Relaxed surfaces of SrGa12O19 (P63mc)

Miller indices refer to the conventional cell with roughly a = 5.9 Å, c = 23.1 Å. A slab's termination, or an adsorbate's site, needn't be the most stable one. Unless it was free, the lattice is the bulk crystal's, which may come from another functional.

A (10-10) slab (72 Ga, 114 O and 6 Sr atoms), relaxed in r2SCAN:
192
Lattice="5.797 0 0 0 22.8154 0 0 0 32.1346" pbc="T T F"
Sr 2.899 22.801 7.832
O 0 0.009 7.884
O 1.449 2.382 8.343
O 4.348 2.382 8.343
O 1.481 20.484 8.28
O 4.316 20.484 8.28
Ga 0 21.353 9.012
Ga 0 1.424 9.104
Ga 2.899 2.971 9.139
Ga 2.899 19.882 9.137
O 0 7.163 9.431
O 0 15.633 9.378
O 2.899 7.274 9.635
O 2.899 15.548 9.603
Ga 0 17.437 9.615
Ga 0 5.358 9.661
O 1.559 18.145 10.121
O 4.238 18.145 10.121
O 1.348 0.076 10.169
O 4.449 0.076 10.169
O 1.57 4.677 10.19
O 4.227 4.677 10.19
Ga 1.416 8.226 10.342
Ga 4.381 8.226 10.342
Ga 1.415 14.607 10.312
Ga 4.382 14.607 10.312
O 0 9.27 10.93
O 0 13.56 10.911
Ga 2.899 17.03 10.915
O 0 20.442 10.914
O 2.899 20.392 10.934
Ga 2.899 0.33 11.017
O 0 2.432 10.995
O 2.899 2.404 10.989
Ga 2.899 5.822 10.962
O 2.899 9.441 10.982
O 2.899 13.397 10.979
Ga 2.899 11.414 11.421
Ga 1.436 19.575 11.745
Ga 4.361 19.575 11.745
Ga 1.428 3.303 11.804
Ga 4.369 3.303 11.804
O 1.543 7.027 11.913
O 4.254 7.027 11.913
O 1.537 15.825 11.87
O 4.26 15.825 11.87
O 1.312 11.416 12.233
O 4.485 11.416 12.233
Sr 0 22.77 12.322
O 2.899 4.623 12.539
O 2.899 18.221 12.497
O 0 18.318 12.627
O 0 4.566 12.679
O 2.899 0.065 12.836
Ga 0 6.415 12.824
Ga 0 12.761 12.82
Ga 2.899 14.612 12.806
Ga 0 16.464 12.776
Ga 2.899 8.224 12.86
Ga 0 10.088 12.853
O 1.425 20.514 13.405
O 4.372 20.514 13.405
O 1.433 2.386 13.464
O 4.364 2.386 13.464
O 1.477 13.714 13.627
O 4.32 13.714 13.627
O 1.479 9.139 13.665
O 4.318 9.139 13.665
Ga 2.899 21.474 14.242
Ga 2.899 1.406 14.289
Ga 0 3.258 14.3
Ga 2.899 17.745 14.306
Ga 0 19.635 14.26
Ga 2.899 5.106 14.359
O 0 11.442 14.408
O 2.899 15.854 14.412
O 2.899 6.995 14.46
O 0 15.898 14.545
O 0 6.952 14.59
Sr 2.899 11.407 14.672
O 1.612 0.038 15.084
O 4.185 0.038 15.084
O 1.353 18.308 15.206
O 4.444 18.308 15.206
O 1.348 4.544 15.265
O 4.449 4.544 15.265
Ga 1.461 8.23 15.347
Ga 4.336 8.23 15.347
Ga 1.469 14.643 15.288
Ga 4.328 14.643 15.288
Ga 0 0.18 15.906
O 0 2.308 15.992
Ga 0 17.142 16.037
O 0 20.519 15.952
O 2.899 20.561 16.002
O 2.899 2.303 16.055
Ga 0 5.734 16.097
O 2.899 9.153 16.133
O 0 13.715 16.142
O 2.899 13.711 16.08
O 0 9.112 16.183
Ga 0 11.587 16.228
Ga 1.469 3.235 16.846
Ga 4.328 3.235 16.846
Ga 1.461 19.638 16.787
Ga 4.336 19.638 16.787
O 1.353 6.901 16.928
O 4.444 6.901 16.928
O 1.348 15.952 16.87
O 4.449 15.952 16.87
O 1.612 11.445 17.051
O 4.185 11.445 17.051
Sr 2.899 -0.001 17.462
O 0 18.36 17.545
O 0 4.49 17.59
O 0 0.034 17.727
O 2.899 4.446 17.723
O 2.899 18.403 17.675
Ga 2.899 6.337 17.829
Ga 2.899 12.814 17.846
Ga 0 14.665 17.834
Ga 2.899 16.514 17.775
Ga 0 8.227 17.874
Ga 2.899 10.067 17.892
O 1.477 2.306 18.508
O 4.32 2.306 18.508
O 1.479 20.547 18.469
O 4.318 20.547 18.469
O 1.425 9.106 18.73
O 4.372 9.106 18.73
O 1.433 13.794 18.671
O 4.364 13.794 18.671
Ga 0 1.353 19.314
Ga 2.899 3.204 19.328
O 2.899 11.473 19.298
Ga 0 17.822 19.311
Ga 2.899 19.632 19.275
Ga 0 21.495 19.281
Ga 0 5.056 19.359
O 0 6.911 19.508
O 0 15.974 19.455
O 2.899 6.813 19.637
O 2.899 16.03 19.596
Sr 0 11.362 19.813
O 1.312 0.008 19.901
O 4.485 0.008 19.901
O 1.543 18.435 20.222
O 4.254 18.435 20.222
O 1.537 4.417 20.264
O 4.26 4.417 20.264
Ga 1.428 14.711 20.331
Ga 4.369 14.711 20.331
Ga 1.436 8.168 20.39
Ga 4.361 8.168 20.39
Ga 2.899 0.007 20.714
Ga 2.899 11.738 21.118
O 0 13.84 21.139
O 2.899 13.811 21.146
O 2.899 1.989 21.156
O 0 2.152 21.223
Ga 2.899 5.622 21.219
O 0 9.034 21.221
O 2.899 8.984 21.201
Ga 2.899 17.23 21.172
O 0 20.678 21.205
O 2.899 20.849 21.153
Ga 1.415 3.199 21.822
Ga 4.382 3.199 21.822
Ga 1.416 19.633 21.793
Ga 4.381 19.633 21.793
O 1.57 16.084 21.945
O 4.227 16.084 21.945
O 1.559 6.738 22.013
O 4.238 6.738 22.013
O 1.348 11.484 21.965
O 4.449 11.484 21.965
O 2.899 4.14 22.531
Ga 0 6.03 22.52
Ga 0 16.765 22.474
O 2.899 18.682 22.499
O 0 18.571 22.703
O 0 4.226 22.757
Ga 2.899 8.475 22.997
Ga 0 12.831 23.031
Ga 2.899 14.379 22.996
Ga 0 9.945 23.123
O 1.449 13.79 23.791
O 4.348 13.79 23.791
O 1.481 9.076 23.855
O 4.316 9.076 23.855
O 0 11.417 24.251
Sr 2.899 11.393 24.302

A (10-12) slab (72 Ga, 114 O and 6 Sr atoms), relaxed in r2SCAN with the first 71 atoms held:
192
Lattice="5.797 0 0 0 24.9271 0 0 0 29.1852" pbc="T T F"
O 2.899 16.159 11.977
Ga 0 24.525 11.979
Ga 2.899 8.573 12.295
Ga 0 21.037 12.295
Ga 2.899 4.826 12.486
O 0 13.178 12.493
O 2.899 13.181 12.621
Ga 2.899 1.301 12.752
Ga 1.431 11.72 12.754
Ga 4.366 11.72 12.754
O 1.315 8.08 13.077
O 4.482 8.08 13.077
O 0 10.544 13.113
O 2.899 10.514 13.149
O 0 22.977 13.149
Ga 0 6.51 13.216
O 2.899 22.971 13.196
O 1.349 0.404 13.334
O 4.448 0.404 13.334
Ga 0 14.901 13.252
O 2.899 3.021 13.509
O 0 2.911 13.58
O 1.487 5.334 13.636
O 4.31 5.334 13.636
O 1.487 17.815 13.596
O 4.31 17.815 13.596
Sr 2.899 20.198 13.754
O 0 20.175 13.914
Ga 2.899 16.625 13.998
Ga 0 9.016 14.319
O 1.544 15.06 14.296
O 4.253 15.06 14.296
Ga 1.468 23.501 14.305
Ga 4.329 23.501 14.305
Ga 0 1.198 14.534
Ga 2.899 13.661 14.534
Ga 0 18.3 14.747
Ga 1.459 3.822 14.769
Ga 4.338 3.822 14.769
O 1.549 12.24 14.76
O 4.248 12.24 14.76
Ga 2.899 10.696 15.081
O 0 7.163 15.162
Sr 2.899 7.06 15.286
O 1.488 21.987 15.431
O 4.309 21.987 15.431
O 1.488 9.505 15.473
O 4.309 9.505 15.473
O 0 24.39 15.473
O 2.899 24.293 15.557
O 1.354 1.967 15.727
O 4.443 1.967 15.727
Ga 0 12.417 15.815
O 0 4.3 15.899
O 2.899 4.35 15.874
O 2.899 16.763 15.899
Ga 0 20.806 15.85
O 0 16.778 15.954
O 1.315 19.258 15.999
O 4.482 19.258 15.999
Ga 2.899 1.089 16.315
Ga 1.44 15.607 16.311
Ga 4.357 15.607 16.311
O 2.899 14.115 16.442
O 0 14.137 16.572
Ga 2.899 22.503 16.574
Ga 0 6.551 16.89
Ga 2.899 19.014 16.89
Ga 0 2.804 17.082
O 2.899 11.156 17.088
O 0 11.159 17.216
O 2.899 14.885 7.427
Ga 0 6.771 7.935
O 0 14.994 8.006
Ga 0 10.731 8.23
Ga 1.554 13.923 8.164
Ga 4.243 13.923 8.164
O 0 12.531 8.416
O 1.597 10.004 8.46
O 4.2 10.004 8.46
O 2.899 12.565 8.506
Ga 0 3.233 8.604
O 0 24.855 8.61
O 2.899 24.898 8.573
O 1.537 2.424 8.751
O 4.26 2.424 8.751
O 0 5.081 8.784
Ga 2.899 8.544 8.846
O 1.451 7.355 8.89
O 4.346 7.355 8.89
O 1.592 19.511 8.904
O 4.205 19.511 8.904
O 2.899 4.962 9.165
Ga 2.899 18.1 9.214
Sr 0 22.551 9.209
O 2.899 22.198 9.423
Ga 0 18.759 9.464
Ga 1.457 0.558 9.552
Ga 4.34 0.558 9.552
Ga 2.899 11.138 9.704
O 1.335 17.078 9.69
O 4.462 17.078 9.69
Ga 0 15.732 9.765
Ga 2.899 3.175 9.863
Ga 2.899 20.512 10.131
Ga 1.501 5.765 10.181
Ga 4.296 5.765 10.181
O 1.357 14.252 10.175
O 4.44 14.252 10.175
Ga 0 12.824 10.5
O 2.899 9.244 10.596
O 1.373 11.525 10.842
O 4.424 11.525 10.842
O 2.899 1.522 10.897
Sr 0 8.985 10.922
O 1.396 24.005 10.853
O 4.401 24.005 10.853
O 0 1.381 10.956
O 1.505 4.027 11.167
O 4.292 4.027 11.167
O 0 6.451 11.166
Ga 2.899 14.468 11.211
O 2.899 18.666 11.182
Ga 2.899 22.911 11.226
O 2.899 6.462 11.354
O 0 18.783 11.353
O 1.589 21.189 11.461
O 4.208 21.189 11.461
Ga 0 3.043 11.741
Ga 1.42 17.567 11.713
Ga 4.377 17.567 11.713
O 0 16.102 11.835
Ga 0 24.262 17.321
Ga 1.428 9.747 17.351
Ga 4.369 9.747 17.351
O 1.589 6.144 17.624
O 4.208 6.144 17.624
O 0 8.496 17.717
O 2.899 20.843 17.721
Ga 2.899 4.388 17.841
O 2.899 8.653 17.892
Ga 2.899 12.851 17.851
O 0 20.86 17.91
O 1.507 23.274 17.896
O 4.29 23.274 17.896
O 0 0.995 18.105
Sr 0 18.297 18.125
O 2.899 0.854 18.169
O 1.399 3.297 18.213
O 4.398 3.297 18.213
O 1.374 15.785 18.227
O 4.423 15.785 18.227
O 2.899 18.093 18.472
Ga 0 14.49 18.56
Ga 2.899 6.785 18.95
O 1.352 13.049 18.882
O 4.445 13.049 18.882
Ga 1.482 21.55 18.918
Ga 4.315 21.55 18.918
Ga 2.899 24.134 19.202
Ga 0 11.582 19.297
O 1.325 10.222 19.369
O 4.472 10.222 19.369
Ga 2.899 16.182 19.362
Ga 1.456 1.815 19.511
Ga 4.341 1.815 19.511
O 2.899 5.1 19.645
Ga 0 8.569 19.635
Sr 0 4.742 19.842
Ga 2.899 9.206 19.854
O 2.899 22.345 19.897
O 1.591 7.806 20.177
O 4.206 7.806 20.177
Ga 2.899 18.775 20.231
O 1.447 19.959 20.183
O 4.35 19.959 20.183
O 0 22.223 20.287
O 1.537 24.877 20.316
O 4.26 24.877 20.316
O 0 2.443 20.454
O 2.899 2.398 20.492
O 2.899 14.739 20.549
Ga 0 24.073 20.472
O 0 14.777 20.649
O 1.6 17.302 20.606
O 4.197 17.302 20.606
Ga 0 16.58 20.836
Ga 1.553 13.388 20.897
Ga 4.244 13.388 20.897
O 0 12.312 21.056
Ga 0 20.522 21.181
O 2.899 12.415 21.622

A (10-11) slab (72 Ga, 114 O and 6 Sr atoms), relaxed in r2SCAN with the first 103 atoms held:
192
Lattice="5.797 0 0 2.8985 23.3612 0 0 0 31.5766" pbc="T T F"
O 5.797 6.101 11.978
Ga 5.797 13.935 12.01
O 2.899 6.007 12.07
Ga 5.797 22.447 12.147
Ga 4.338 18.992 12.25
Ga 7.256 18.992 12.25
O 1.549 3.5 12.321
O 4.248 3.5 12.321
Ga 2.899 15.766 12.391
O 2.899 1.156 12.603
O 5.797 1.159 12.65
O 4.387 12.844 12.628
O 7.207 12.844 12.628
O 5.797 17.555 12.672
O 2.899 10.486 12.784
O 2.899 17.602 12.795
Sr 5.797 10.411 12.926
Ga 1.44 7.134 13.056
Ga 4.357 7.134 13.056
Ga 2.899 4.515 13.342
Ga 1.431 1.897 13.634
Ga 4.366 1.897 13.634
Sr 2.899 21.911 13.743
O 5.797 14.78 13.887
O 5.797 21.921 13.904
O 5.797 7.868 14.035
O 2.899 14.809 14.012
O 2.899 7.825 14.07
O 4.31 19.544 14.057
O 7.284 19.544 14.057
Ga 5.797 16.619 14.292
O 1.544 5.503 14.36
O 4.253 5.503 14.36
Ga 4.366 13.403 14.43
Ga 7.228 13.403 14.43
O 2.899 2.998 14.604
Ga 2.899 10.227 14.599
O 5.797 2.92 14.705
Ga 2.899 18.456 14.685
O 1.41 0.634 15.035
O 4.387 0.634 15.035
O 5.797 12.32 15.013
Ga 5.797 4.759 15.109
O 2.899 12.297 15.055
Ga 5.797 20.245 15.09
O 4.253 16.98 15.285
O 7.342 16.98 15.285
Ga 2.899 6.591 15.524
O 1.315 9.897 15.462
O 4.482 9.897 15.462
Ga 5.797 22.92 15.678
Ga 2.899 15.656 15.794
Ga 5.797 8.385 15.907
Ga 5.797 1.365 16.054
O 4.482 21.431 16.128
O 7.112 21.431 16.128
O 4.248 14.307 16.294
O 7.346 14.307 16.294
Ga 2.899 3.187 16.477
Ga 5.797 11.059 16.496
O 2.899 18.966 16.522
O 1.487 7.315 16.551
O 4.31 7.315 16.551
O 5.797 18.991 16.572
O 2.899 5.022 16.881
Ga 2.899 12.856 16.913
O 5.797 4.928 16.973
Ga 2.899 21.368 17.05
O 1.349 2.422 17.224
O 4.448 2.422 17.224
Ga 4.357 17.913 17.153
Ga 7.237 17.913 17.153
Ga 5.797 14.687 17.294
O 5.797 0.077 17.506
O 1.488 11.765 17.531
O 4.309 11.765 17.531
O 2.899 0.08 17.553
O 2.899 16.476 17.575
O 5.797 9.408 17.687
O 5.797 16.523 17.698
Sr 2.899 9.332 17.829
Ga 1.459 6.055 17.959
Ga 4.338 6.055 17.959
Ga 5.797 3.436 18.245
Ga 1.468 0.818 18.537
Ga 4.329 0.818 18.537
Sr 5.797 20.832 18.646
O 2.899 13.701 18.791
O 2.899 20.842 18.807
O 2.899 6.79 18.938
O 5.797 13.73 18.915
O 5.797 6.746 18.973
O 4.386 18.465 18.96
O 7.208 18.465 18.96
Ga 2.899 15.54 19.195
O 1.354 4.424 19.263
O 4.443 4.424 19.263
Ga 4.329 12.324 19.333
Ga 7.265 12.324 19.333
O 5.797 1.919 19.507
Ga 5.797 9.148 19.502
O 2.899 1.841 19.608
Ga 5.797 17.377 19.588
O 5.797 2.556 7.56
O 2.899 2.056 7.802
O 5.797 11.911 7.96
Ga 5.797 5.558 8.443
Ga 1.432 2.812 8.615
Ga 4.365 2.812 8.615
O 2.899 15.801 8.937
Sr 5.797 23.118 8.86
O 5.797 15.719 9.126
O 4.353 20.841 9.062
O 7.241 20.841 9.062
O 1.328 6.558 9.455
O 4.469 6.558 9.455
Ga 5.797 11.455 9.637
Ga 4.337 14.561 9.563
Ga 7.257 14.561 9.563
O 2.899 3.942 9.706
O 5.797 4.023 9.727
Ga 2.899 17.438 9.659
Ga 5.797 19.977 9.741
O 2.899 13.449 9.976
O 1.462 1.583 10.105
O 4.335 1.583 10.105
Ga 2.899 5.83 10.142
O 5.797 13.414 10.201
Ga 2.899 21.158 10.205
O 4.456 18.123 10.299
O 7.138 18.123 10.299
Ga 5.797 7.441 10.574
O 1.536 10.908 10.646
O 4.261 10.908 10.646
Ga 5.797 16.761 10.788
Ga 5.797 0.665 10.92
Ga 2.899 2.473 11.098
Ga 2.899 9.522 11.162
O 4.188 22.509 11.165
O 7.406 22.509 11.165
O 4.426 15.446 11.394
O 7.168 15.446 11.394
O 1.402 8.353 11.549
O 4.395 8.353 11.549
Ga 2.899 12.137 11.486
Ga 5.797 4.267 11.554
O 5.797 20.09 11.617
O 2.899 20.05 11.695
O 2.899 11.273 19.878
O 5.797 11.188 19.964
O 4.431 22.919 19.979
O 7.163 22.919 19.979
Ga 2.899 3.662 20.094
Ga 2.899 19.216 20.118
O 4.435 15.863 20.176
O 7.159 15.863 20.176
O 1.633 8.85 20.353
O 4.164 8.85 20.353
Ga 2.899 21.888 20.401
Ga 5.797 5.466 20.485
Ga 2.899 7.24 20.685
Ga 5.797 14.53 20.806
O 4.257 20.388 20.939
O 7.337 20.388 20.939
Ga 2.899 0.633 21.144
O 4.451 13.185 21.246
O 7.143 13.185 21.246
Ga 2.899 10.104 21.341
O 5.797 17.893 21.42
Ga 5.797 2.059 21.481
O 1.415 6.399 21.48
O 4.382 6.399 21.48
O 2.899 17.844 21.621
O 5.797 3.975 21.784
O 2.899 4.007 21.86
Ga 5.797 11.213 21.879
Ga 2.899 13.83 21.919
Ga 5.797 19.892 21.905
Ga 4.329 16.719 22.005
Ga 7.265 16.719 22.005
O 1.482 1.265 22.119
O 4.315 1.265 22.119
O 1.481 10.459 22.531
O 4.316 10.459 22.531
O 5.797 15.573 22.454
O 2.899 15.474 22.628
Ga 1.513 4.989 22.908
Ga 4.284 4.989 22.908
Sr 5.797 7.941 22.878
O 5.797 19.517 23.622
O 5.797 5.678 23.743
O 2.899 5.514 23.957
